Relaxed structures: amorphous Ta34Zr30Y20Sc16 oxide

A learned potential made each cell by melting and quenching, and DFT then relaxed it at 0 K.

A cell of the glass, with its volume free (O68Sc5Ta12Y7Zr10), relaxed in r2SCAN+rVV10:
102
Lattice="10.9412 0 0 0 10.9412 0 0 0 10.9412" pbc="T T T"
O 10.568 10.089 0.131
Zr 1.62 7.317 0.235
Ta 6.37 0.891 0.274
O 1.121 5.21 0.415
O 6.877 5.459 0.432
O 2.399 9.141 0.614
O 6.2 2.887 0.656
O 2.557 3.191 0.747
Zr 5.075 6.436 1.197
O 10.922 7.536 1.232
O 7.408 10.76 1.395
O 3.051 6.463 1.473
O 4.838 0.762 1.568
O 8.527 3.553 1.61
Y 10.097 5.448 1.554
O 5.001 8.52 1.561
O 4.499 4.369 1.678
Y 9.359 9.082 1.736
O 2.11 0.677 1.94
O 8.517 6.99 1.954
O 0.154 3.559 2.398
Zr 2.254 4.61 2.351
O 10.087 0.88 2.705
Y 6.561 3.908 2.699
Y 6.119 9.723 2.928
Ta 3.701 1.301 3.098
Ta 9.534 2.664 3.137
O 6.013 6.194 3.225
O 0.833 5.861 3.282
Zr 0.784 0.042 3.508
O 0.221 9.116 3.522
O 2.66 2.864 3.594
O 8.519 4.966 3.593
O 7.9 8.763 3.628
O 7.626 2.104 3.65
Ta 7.899 6.744 3.722
O 5.012 2.756 3.927
O 3.52 5.297 3.979
O 5.157 0.286 4.226
O 2.725 0.198 4.29
O 5.226 8.361 4.526
Zr 0.633 7.31 4.578
O 2.695 7.752 4.624
O 9.545 7.242 4.806
O 9.955 3.004 4.874
Ta 4.289 6.796 4.995
Sc 6.37 1.765 5.2
O 0.247 0.743 5.292
Ta 3.748 3.723 5.335
Y 3.917 9.796 5.562
O 6.863 3.64 5.793
O 7.262 6.575 5.769
O 2.076 3.968 5.97
O 4.682 5.211 6.189
Sc 8.598 8.356 6.241
O 7.109 9.694 6.225
O 1.873 9.76 6.382
O 4.348 2.282 6.459
Y 0.186 3.26 6.616
O 0.644 6.848 6.617
Ta 7.516 4.982 6.84
O 3.933 7.578 6.823
O 9.387 4.938 6.884
Ta 0.538 0.024 7.013
O 10.064 9.58 7.029
O 6.932 1.179 7.187
O 1.74 1.474 7.455
O 4.657 10.635 7.467
O 10.032 1.484 7.645
Y 1.896 8.145 7.823
Ta 6.433 10.053 7.93
O 8.854 7.566 8.166
Zr 3.594 1.454 8.344
Sc 10.367 6.06 8.296
O 6.22 8.261 8.299
Ta 8.316 1.563 8.368
O 7.953 3.433 8.446
O 6.601 5.667 8.382
O 0.621 4.399 8.567
Sc 4.775 6.675 8.558
O 8.234 10.507 8.709
O 0.833 10.112 8.837
O 2.936 3.176 9.292
Zr 9.894 9.2 9.274
O 0.375 7.538 9.378
O 3.19 7.678 9.516
O 5.106 2.008 9.704
O 3.213 10.928 9.774
Zr 7.522 7.012 9.87
O 9.061 5.654 10.013
O 5.883 10.451 9.996
O 0.858 1.676 10.144
O 4.439 5.18 10.084
Ta 1.007 3.529 10.236
O 7.977 1.633 10.282
O 5.549 7.44 10.397
O 10.108 3.524 10.649
Zr 8.069 3.862 10.592
O 8.505 8.546 10.645
Sc 4.246 9.175 10.661
Ta 4.297 3.493 10.788
Zr 1.487 10.91 10.906

A cell of the glass, with its volume free (O67Sc6Ta11Y7Zr10), relaxed in r2SCAN+rVV10:
101
Lattice="10.8559 0 0 0 10.8559 0 0 0 10.8559" pbc="T T T"
Ta 5.224 8.699 0.206
O 3.788 5.028 0.29
O 0.685 2.715 0.538
Y 2.304 0.56 0.621
O 6.139 6.997 0.597
O 8.951 3.362 0.651
O 6.763 9.647 0.716
O 7.993 1.031 0.779
Ta 9.836 1.689 0.808
O 9.576 8.166 0.794
O 6.436 4.618 0.979
O 4.097 10.05 1.142
Zr 1.877 4.114 1.326
O 1.308 6.202 1.361
O 0.172 0.092 1.492
O 3.816 7.545 1.464
Sc 7.202 2.896 1.566
Y 8.287 6.764 1.837
O 5.558 1.686 1.902
Zr 4.923 5.739 1.97
Y 0.397 8.576 1.952
O 2.819 2.311 2.15
Y 6.782 10.768 2.648
O 10.221 2.114 2.665
O 2.177 10.344 2.781
O 3.089 5.257 2.915
Ta 3.652 9.045 2.888
O 0.693 4.337 3.049
O 5.555 8.87 2.992
Ta 4.316 2.295 3.32
O 5.25 3.922 3.336
O 10.66 6.861 3.277
O 8.922 0.089 3.37
O 6.271 6.198 3.427
O 7.778 2.914 3.475
O 8.753 5.244 3.545
O 2.244 7.797 3.528
Zr 0.343 0.515 3.607
O 8.315 8.119 3.712
Ta 1.472 5.956 3.833
Zr 9.829 3.514 4.081
O 5.008 0.805 4.248
O 10.734 9.429 4.247
Zr 6.953 4.472 4.569
O 3.81 9.296 4.815
O 0.477 2.245 4.928
O 3.237 2.763 4.951
Zr 9.542 6.903 5.038
Y 6.387 7.816 4.966
Ta 8.832 9.891 4.983
O 6.92 10.14 4.969
O 1.552 0.105 5.296
Sc 1.845 8.959 5.389
O 10.491 5.013 5.476
O 2.215 5.32 5.485
O 0.738 7.277 5.653
O 8.489 3.378 5.908
O 7.805 5.916 5.855
O 4.819 6.402 6.038
O 5.764 3.672 6.088
Zr 5.115 10.706 6.143
O 9.514 0.273 6.243
Ta 2 1.772 6.211
Sc 3.864 4.49 6.18
O 8.687 8.42 6.164
O 3.426 0.664 6.776
O 5.503 8.784 6.829
Ta 9.238 4.739 7.146
Sc 1.101 5.946 7.21
O 2.794 8.429 7.254
Sc 6.833 2.735 7.541
O 2.708 3.227 7.526
O 9.83 6.519 7.481
O 6.106 0.86 7.555
O 0.672 1.5 7.635
Ta 4.551 7.352 7.69
O 10.833 4.143 7.967
O 3.344 5.651 8.019
Ta 9.879 0.396 8.14
O 0.327 9.63 8.214
O 8.426 1.572 8.441
O 7.94 4.326 8.429
O 5.919 6.565 8.697
Ta 1.996 9.109 8.948
O 1.054 7.107 8.968
O 8.78 9.857 8.978
O 5.664 3.519 9.157
Sc 0.913 2.828 9.274
Zr 3.704 3.87 9.312
Y 9.735 7.855 9.449
O 5.535 9.41 9.38
O 2.712 10.682 9.45
Y 7.04 0.079 9.639
O 3.673 7.852 9.606
O 10.559 1.129 9.892
Zr 6.881 5.327 9.939
O 1.664 4.661 10.046
O 2.855 2.351 10.159
O 8.541 6.214 10.339
Zr 2.288 6.601 10.562
O 1.511 8.714 10.841

A cell of the glass, with its volume free (O64Sc5Ta11Y6Zr10), relaxed in r2SCAN+rVV10:
96
Lattice="10.7679 0 0 0 10.7679 0 0 0 10.7679" pbc="T T T"
O 7.867 3.729 0.156
O 10.75 2.839 0.392
O 9.988 5.484 0.477
Sc 3.856 4.856 0.694
Y 6.117 7.532 0.676
O 2.06 5.845 0.755
Ta 9.799 7.315 0.81
Zr 5.407 0.801 0.887
O 9.401 10.564 1.037
O 5.239 3.099 1.104
O 6.297 9.8 1.17
O 2.459 3.243 1.271
Zr 0.749 4.409 1.409
O 8.15 7.848 1.443
Zr 2.527 7.682 1.609
O 4.374 6.909 1.737
Ta 7.101 3.578 1.799
O 0.423 8.147 1.775
O 7.095 1.571 2.088
O 6.445 5.395 2.059
Y 0.061 1.2 2.275
Zr 7.944 10.028 2.431
O 4.201 0.892 2.613
O 3.255 9.291 2.583
O 3.924 4.746 2.822
Sc 3.593 2.776 2.957
O 0.304 3.528 3.075
O 8.363 3.745 3.235
O 6.394 7.861 3.355
O 1.958 1.55 3.462
Ta 5.175 6.042 3.549
O 9.942 6.473 3.537
O 1.777 6.872 3.486
O 9.266 0.68 3.638
O 0.95 9.912 3.569
O 9.17 8.835 3.671
Ta 2.893 10.666 3.782
Ta 0.334 8.12 3.975
O 5.418 2.849 4.199
O 6.961 10.408 4.168
Sc 8.123 7.062 4.407
Y 7.604 1.974 4.472
O 4.132 7.406 4.475
Zr 10.14 4.499 4.601
O 6.534 5.826 4.808
Zr 5.67 8.909 4.972
O 4.383 10.448 5.03
O 4.101 5.045 5.251
O 1.202 5.114 5.439
Sc 9.032 10.171 5.373
Ta 2.641 6.333 5.501
O 1.849 8.162 5.526
O 2.161 0.128 5.735
O 9.987 2.923 5.662
O 8.861 5.673 5.79
O 10.379 8.596 5.815
O 7.601 8.554 5.941
O 3.366 2.494 5.986
Ta 5.054 3.453 5.986
O 7.072 3.561 5.958
O 8.029 0.865 6.297
O 10.604 0.209 6.592
Y 1.073 2.154 6.564
Ta 1.131 9.593 6.75
O 5.251 7.913 6.777
Sc 3.967 0.551 6.951
Ta 7.776 4.968 7.206
O 2.995 6.4 7.34
O 5.396 2.079 7.429
O 5.88 10.304 7.415
O 5.552 4.778 7.526
Ta 6.84 8.679 7.842
O 3.021 9.465 7.773
O 7.153 6.667 7.949
Zr 7.315 1.076 8.108
O 2.384 1.041 8.221
O 7.68 3.217 8.343
O 9.267 5.056 8.343
Zr 4.804 6.553 8.275
O 0.522 3.076 8.495
O 0.685 9.494 8.624
O 8.165 9.822 8.62
O 9.168 1.326 9.204
O 5.713 8.235 9.349
Zr 9.533 3.384 9.447
Y 5.697 3.456 9.48
Ta 2.473 10.06 9.554
O 3.592 3.797 9.675
O 6.272 1.343 9.923
Zr 9.906 10.331 9.86
Y 2.032 2.365 9.951
O 9.775 8.204 10.012
O 5.279 5.755 10.15
O 3.705 0.442 10.461
O 2.772 8.484 10.515
O 1.032 0.238 10.599

A cell of the glass, with its volume free (O68Sc5Ta12Y7Zr10), relaxed in r2SCAN+rVV10:
102
Lattice="10.8984 0 0 0 10.8984 0 0 0 10.8984" pbc="T T T"
O 2.653 9.666 0.476
O 9.614 1.682 0.636
Ta 10.821 3.472 0.812
O 10.454 7.54 0.754
O 3.289 4.365 0.891
O 3.787 1.348 0.959
O 8.94 4.203 0.986
O 1.55 2.503 1.138
Zr 2.047 6.058 1.122
O 10.88 10.479 1.223
Zr 1.984 0.347 1.382
Zr 5.821 0.982 1.642
O 6.414 8.114 1.572
Sc 8.86 6.12 1.658
O 7.472 2.316 1.838
O 3.851 6.765 1.814
O 6.829 5.431 1.862
O 0.152 5.031 2.061
O 7.444 10.668 2.107
Ta 3.157 3.152 2.394
Zr 10.66 8.837 2.423
Ta 5.567 6.652 2.516
Sc 9.025 1 2.594
O 5 2.887 2.56
O 1.423 7.569 2.557
O 10.414 2.641 2.757
O 8.981 7.82 2.913
O 2.057 10.025 3.204
O 2.467 1.574 3.278
Sc 7.416 9.082 3.297
Y 6.841 3.664 3.537
O 2.419 4.495 3.45
O 5.162 0.42 3.642
O 8.743 4.932 3.735
O 9.783 10.309 3.676
Ta 10.338 4.069 4.031
O 5.401 5.302 4.027
O 6.05 7.736 4.064
O 7.874 1.61 4.229
Ta 2.223 8.322 4.215
O 3.121 6.742 4.613
Zr 3.308 0.424 4.747
O 0.47 5.475 4.876
O 0.574 8.44 5.043
O 7.215 9.965 5.199
O 5.786 2.714 5.274
O 3.406 9.359 5.318
Ta 6.505 0.919 5.363
O 9.93 2.966 5.45
Ta 2.392 5.136 5.492
O 2.895 3.375 5.692
Zr 5.868 6.364 5.708
Y 10.474 10.514 5.757
O 1.603 0.622 6.094
O 7.866 6.826 6.219
O 4.698 0.474 6.255
Y 10.183 6.875 6.423
O 4.025 5.639 6.662
O 9.514 8.94 6.723
O 5.474 7.917 6.871
Sc 7.519 8.773 6.872
Y 4.625 3.407 7.027
O 6.457 4.8 6.983
O 7.428 1.21 7.052
O 1.432 5.523 7.114
Sc 4.257 9.468 7.314
Y 9.185 2.647 7.576
O 9.445 4.932 7.629
O 0.537 2.946 7.743
O 2.786 7.873 7.706
O 10.393 0.61 7.923
Ta 1.521 1.224 8.017
O 6.321 9.956 8.195
O 2.691 10.471 8.276
O 2.922 2.361 8.354
Zr 7.553 5.714 8.408
O 5.277 1.932 8.515
Ta 3.95 6.582 8.626
O 8.055 7.783 8.623
Zr 0.372 4.751 8.666
O 10.668 6.839 8.69
O 3.825 4.721 9.011
Ta 6.507 0.719 9.072
O 5.793 6.461 9.252
O 7.569 3.939 9.356
O 4.388 8.532 9.37
O 8.3 1.33 9.492
Zr 2.273 8.943 9.573
O 0.21 9.253 9.589
O 10.041 3.307 9.84
Ta 9.637 7.897 9.907
O 1.16 0.892 9.969
Zr 10.123 0.168 10.057
Y 3.993 2.903 10.187
O 2.56 6.856 10.156
Y 6.432 8.482 10.252
O 8.681 9.571 10.323
O 0.971 4.787 10.636
O 8.361 6.555 10.635
O 5.956 10.713 10.686
O 6.147 2.3 10.77
Ta 8.038 2.864 10.854

A cell of the glass, with its volume free (O67Sc6Ta11Y7Zr10), relaxed in r2SCAN+rVV10:
101
Lattice="10.9488 0 0 0 10.9488 0 0 0 10.9488" pbc="T T T"
Y 4.635 9.178 0.097
Y 1.011 8.802 0.305
O 6.858 8.714 0.412
Zr 1.552 4.742 0.563
O 2.042 2.709 0.709
Ta 5.33 4.676 0.663
O 3.599 5.479 0.748
O 6.806 0.981 0.97
O 1.4 6.703 1.013
O 10.021 1.564 1.182
Y 8.925 4.78 1.312
Zr 8.879 0.042 1.431
O 2.903 8.812 1.468
O 5.022 7.417 1.572
O 8.855 6.973 1.807
O 10.57 9.587 1.825
O 6.727 5.549 1.96
Ta 6.971 7.583 1.975
O 0.196 4.304 2.116
Ta 3.125 7.026 2.21
Y 0.749 2.122 2.397
O 5.175 3.588 2.436
O 8.082 9.245 2.545
Zr 5.867 1.34 2.788
O 2.726 5.106 2.928
O 8.457 3.599 3.06
Sc 9.979 8.175 3.148
O 7.961 0.611 3.309
O 1.427 7.392 3.449
O 3.818 1.476 3.467
O 6.464 8.077 3.706
Sc 6.689 4.322 3.833
Sc 0.855 5.225 3.865
Zr 3.718 3.573 3.994
O 3.916 7.208 3.974
O 5.586 10.655 3.972
O 10.575 1.276 4.103
O 1.752 3.199 4.159
O 10.077 6.384 4.232
O 6.535 2.389 4.275
Ta 7.403 9.83 4.404
Zr 8.745 2.174 4.517
O 2.939 9.686 4.601
O 9.289 9.369 4.721
O 7.532 5.927 4.781
O 10.363 3.992 4.915
O 4.99 4.753 5.053
Ta 3.742 0.307 5.18
Zr 2.359 7.841 5.25
Y 5.639 6.912 5.434
Ta 9.157 5.388 5.579
Y 10.896 10.65 5.646
O 1.792 5.836 5.728
O 2.002 0.791 5.849
O 4.399 2.26 5.831
O 7.593 0.333 5.931
O 8.016 3.655 5.881
O 0.614 8.594 5.922
O 6.726 8.835 5.929
Y 0.8 2.661 6.035
O 9.722 1.748 6.502
O 4.72 10.646 6.668
O 3.942 7.62 6.818
O 2.54 3.633 6.878
O 9.434 6.61 6.953
Ta 4.371 3.301 7.388
O 0.131 4.439 7.397
Zr 6.54 10.138 7.436
Zr 8.042 2.292 7.575
Ta 1.892 5.409 7.656
O 6.368 6.336 7.658
Zr 10.502 8.203 7.672
O 10.73 10.269 7.776
O 8.362 9.014 8.042
O 6.221 3.569 8.069
O 3.841 5.293 8.06
O 1.268 7.11 8.079
O 8.74 4.222 8.344
O 6.851 0.909 8.561
O 3.96 2.049 8.639
Ta 4.656 7.168 8.555
O 0.871 2.078 8.903
O 5.751 8.774 8.911
Ta 7.2 5.219 9.029
Ta 10.595 3.574 9.059
O 9.322 2.051 9.181
Sc 10.598 0.401 9.412
O 1.562 4.578 9.437
O 10.378 8.222 9.744
O 3.43 7.835 9.771
O 8.238 6.472 9.932
Zr 8.364 8.539 9.909
O 5.526 5.923 10.002
Sc 2.601 1.461 10.169
Sc 5.799 1.563 10.218
O 1.344 10.842 10.412
O 9.001 10.429 10.458
O 4.306 0.35 10.699
O 7.15 4.12 10.727
O 10.405 4.46 10.676
O 4.726 3.13 10.847

A cell of the glass, with its volume free (O64Sc5Ta11Y6Zr10), relaxed in r2SCAN+rVV10:
96
Lattice="11.0188 0 0 0 11.0188 0 0 0 11.0188" pbc="T T T"
O 3.242 4.642 0.039
Ta 4.696 3.516 0.137
O 1.942 0.426 0.312
O 9.423 9.729 0.318
O 3.785 9.541 0.498
Sc 10.929 0.149 0.56
O 6.388 4.408 0.743
O 8.742 6.435 0.954
O 8.733 3.697 1.083
O 0.944 9.255 1.209
Zr 10.169 7.903 1.279
Y 3.892 0.458 1.397
O 11.008 2.25 1.375
O 0.7 6.193 1.377
O 4.98 6.87 1.695
O 7.707 0.539 1.763
O 5.01 2.487 1.774
Zr 7.141 2.533 1.769
O 10.987 0.007 2.661
O 8.86 8.506 2.742
O 0.226 7.836 3.103
Ta 1.382 9.574 3.098
O 5.329 10.489 3.098
O 2.918 5.431 3.242
Ta 4.049 6.887 3.24
O 2.905 8.369 3.268
O 2.686 10.996 3.276
Ta 11.017 1.848 3.415
Zr 0.862 5.733 3.379
Y 7.51 10.052 3.375
O 6.84 3.454 3.541
O 0.425 3.696 3.773
O 9.298 2.136 3.952
O 9.753 5.754 4.209
O 5.356 6.99 4.571
Zr 4.54 0.217 4.749
O 4.444 2.16 4.803
Y 9.816 7.906 4.85
O 0.555 9.485 4.839
O 6.753 0.957 5.025
O 0.719 1.092 4.966
Zr 9.468 4.018 5.08
Ta 6.248 2.849 5.2
O 1.216 6.535 5.171
O 8.269 9.398 5.265
O 7.73 3.822 5.983
O 5.166 4.514 5.955
O 2.994 10.556 6.049
Ta 1.011 10.703 6.329
O 5.403 10.188 6.449
Zr 5.297 6.582 6.54
O 3.561 7.79 6.493
O 10.354 4.209 6.806
Y 7.747 10.769 6.824
Sc 1.632 7.03 6.967
O 7.159 6.923 7.148
O 10.258 10.451 7.087
O 10.481 7.233 7.227
O 5.867 2.366 7.264
Ta 3.953 9.421 7.425
O 1.152 1.128 7.488
O 1.508 9.059 7.541
O 8.709 1.663 7.569
Ta 4.551 3.842 7.727
O 2.988 3.013 7.942
O 4.216 5.677 8.001
Zr 10.328 5.446 8.322
O 5.346 8.29 8.353
Sc 10.378 1.065 8.451
O 1.263 5.715 8.475
O 8.498 9.136 8.459
Sc 10.532 8.84 8.576
O 7.017 0.262 8.919
Zr 7.219 2.278 8.852
Ta 7.298 7.751 8.877
O 3.327 10.358 8.944
Y 2.339 1.412 9.316
O 8.755 6.501 9.322
O 5.6 3.752 9.366
O 8.594 3.85 9.546
O 0.416 2.455 9.591
O 0.38 10.516 9.586
O 6.461 6.374 10.104
O 2.859 7.516 10.068
O 0.257 7.829 10.181
O 9.368 1.26 10.373
O 10.741 4.843 10.395
Zr 2.02 9.333 10.422
O 4.043 1.87 10.536
Sc 1.57 6.006 10.547
O 6.797 8.979 10.503
O 6.793 1.858 10.834
Y 4.864 7.816 10.812
Zr 7.739 10.786 10.787
Ta 10.177 3.101 10.873
Ta 7.903 5.28 10.856
